Relaxed surfaces of CuPN2 (I-42d)

Miller indices refer to the conventional cell with roughly a = 4.5 Å, c = 7.3 Å. A slab's termination, or an adsorbate's site, needn't be the most stable one. Unless it was free, the lattice is the bulk crystal's, which may come from another functional.

A (112) slab (10 Cu, 20 N and 10 P atoms), relaxed in r2SCAN+rVV10 with the first 8 atoms held:
40
Lattice="4.9653 0 0 0 6.2895 0 0 0 24.6846" pbc="T T F"
N 0.403 1.833 11.937
N 2.886 6.029 11.937
N 2.556 3.405 12.341
N 0.073 4.457 12.341
Cu 0.982 0 12.747
Cu 3.464 1.572 12.747
P 0.982 3.145 12.747
P 3.464 4.717 12.747
N 4.481 1.85 7.068
N 1.998 6.012 7.068
Cu 0.126 0.063 7.226
Cu 2.609 1.51 7.226
N 1.726 3.333 7.5
N 4.208 4.529 7.5
P 0.098 3.14 7.816
P 2.58 4.722 7.816
N 4.94 2.924 9.523
N 2.458 4.938 9.523
N 4.58 0.259 9.938
N 2.098 1.313 9.938
Cu 3.021 3.118 10.23
Cu 0.539 4.744 10.23
P 3.007 0.005 10.291
P 0.524 1.568 10.291
N 0.89 2.899 14.383
N 3.372 4.963 14.383
N 0.567 0.263 14.744
N 3.05 1.31 14.744
P 1.478 1.58 15.189
Cu 3.925 3.16 15.244
Cu 1.443 4.702 15.244
P 3.961 6.282 15.189
N 1.39 1.797 16.816
N 3.872 6.065 16.816
N 3.521 3.404 17.213
N 1.038 4.458 17.213
Cu 4.367 1.649 17.376
Cu 1.885 6.213 17.376
P 1.932 3.107 17.824
P 4.414 4.755 17.824

A (102) slab (16 Cu, 32 N and 16 P atoms), relaxed in r2SCAN+rVV10:
64
Lattice="4.4474 0 0 0 11.7548 0 0 0 24.7983" pbc="T T F"
Cu 3.565 0.091 6.85
N 3.278 1.888 6.801
P 0.141 6.023 7.145
N 3.738 4.569 7.2
N 3.034 10.196 7.311
Cu 4.388 8.9 7.531
P 3.946 3.05 7.594
N 3.433 7.149 7.584
Cu 1.915 1.173 8.128
Cu 2.273 4.229 8.577
N 1.183 5.947 8.573
N 0.73 2.788 8.722
P 2.308 7.14 8.743
P 2.31 10.093 8.726
N 1.524 8.608 8.773
N 1.199 11.288 9.017
N 3.388 10.152 10.036
N 3.786 1.049 10.232
P 0.061 2.503 10.228
Cu 0.069 5.482 10.192
N 3.052 6.943 10.231
Cu 0.078 8.444 10.238
P 0.077 11.345 10.203
N 3.405 3.715 10.454
N 1.197 2.577 11.415
Cu 2.312 0.826 11.653
P 2.302 3.77 11.67
N 1.548 5.239 11.661
P 2.296 6.712 11.664
Cu 2.303 9.656 11.672
N 0.825 11.119 11.681
N 1.181 7.902 11.914
N 3.404 6.768 12.885
Cu 0.088 2.089 13.145
N 3.048 3.551 13.117
Cu 0.08 5.013 13.126
P 0.072 7.957 13.134
N 3.772 9.43 13.137
P 0.078 10.899 13.128
N 3.421 0.338 13.383
N 1.181 10.954 14.344
P 2.284 0.412 14.571
N 1.562 1.866 14.566
P 2.3 3.325 14.596
Cu 2.301 6.226 14.56
N 0.829 7.727 14.568
Cu 2.293 9.188 14.606
N 1.165 4.517 14.763
N 3.422 3.382 15.782
N 3.748 6.061 16.026
N 2.954 0.127 16.076
P 0.086 4.576 16.072
P 0.085 7.53 16.055
N 3.407 8.723 16.225
Cu 0.049 10.441 16.221
Cu 4.138 1.742 16.671
N 1.209 7.521 17.215
P 1.722 11.62 17.204
Cu 2.164 5.77 17.267
N 0.811 4.474 17.488
N 1.515 10.101 17.598
P 2.365 8.647 17.654
Cu 1.341 2.824 17.949
N 1.055 1.027 17.997

A (213) slab (14 Cu, 28 N and 14 P atoms), relaxed in r2SCAN+rVV10 with the first 22 atoms held:
56
Lattice="4.9653 0 0 1.9917 9.7431 0 0 0 25.0707" pbc="T T F"
Cu 2.974 8.527 10.539
Cu 3.464 0.307 10.931
N 2.556 2.183 10.995
P 0.982 1.829 11.324
N 5.039 3.201 11.258
N 2.886 4.824 11.26
P 3.464 3.352 11.717
N 5.369 6.852 11.783
Cu 5.947 4.874 12.11
Cu 3.464 6.397 12.502
N 2.556 8.273 12.566
N 0.894 1.172 12.831
N 5.039 9.291 12.829
P 5.947 7.92 12.895
P 3.464 9.442 13.288
N 3.377 3.199 13.354
Cu 3.955 1.221 13.681
Cu 1.473 2.744 14.073
N 5.53 4.62 14.137
N 3.047 5.638 14.4
N 5.86 7.262 14.402
P 3.955 4.267 14.466
N 4.301 8.105 7.123
Cu 4.576 6.353 7.571
Cu 2.543 7.864 7.864
N 6.472 9.533 7.89
P 4.895 9.189 8.144
N 2.014 0.847 8.162
N 4.73 2.415 8.175
Cu 2.826 2.628 8.375
N 2.548 4.495 8.503
P 0.397 0.994 8.563
Cu 0.797 3.886 8.569
N 4.622 5.77 9.445
P 3.001 5.422 9.707
N 2.097 6.853 9.653
N 4.882 8.505 9.745
P 5.482 7.016 10.131
N 0.387 0.721 10.258
P 1.472 5.788 14.875
N 3.341 9.278 14.915
Cu 3.937 7.326 15.317
N 3.51 0.984 15.627
Cu 6.398 8.874 15.727
N 1.029 1.991 16.01
N 3.861 3.62 15.977
P 1.946 0.633 16.051
N 1.39 5.58 16.498
P 4.375 2.108 16.635
Cu 1.906 3.643 16.587
Cu 4.408 5.178 17.06
P 4.494 8.177 17.407
N 3.55 6.862 17.511
N 3.846 9.615 17.476
N 6.062 7.998 17.578
P 1.872 6.518 17.861

A (101) slab (6 Cu, 12 N and 6 P atoms), relaxed in r2SCAN+rVV10 with the first 8 atoms held:
24
Lattice="4.4474 0 0 -2.2237 4.4395 0 0 0 24.8877" pbc="T T F"
N 1.112 0.09 10.919
P 0 3.326 11.081
N -0.743 1.937 11.563
P 0 0.549 12.044
N 1.112 3.785 12.206
Cu 2.224 2.212 13.006
N 0.743 0.824 13.487
Cu 0 3.875 13.968
N 1.076 2.313 7.098
P 2.15 1.147 7.284
N -0.769 4.18 7.78
P 0.001 2.794 8.162
N 3.316 1.587 8.438
Cu 4.424 0.021 9.123
N 0.75 3.042 9.656
Cu 2.24 1.714 10.155
N -1.134 2.322 14.724
P -0.021 1.124 14.926
N 1.457 4.184 15.438
N 1.138 1.566 16.038
P 2.273 2.81 15.975
Cu -0.13 4.372 16.774
N -1.528 3.081 17.401
Cu -0.053 1.971 17.54
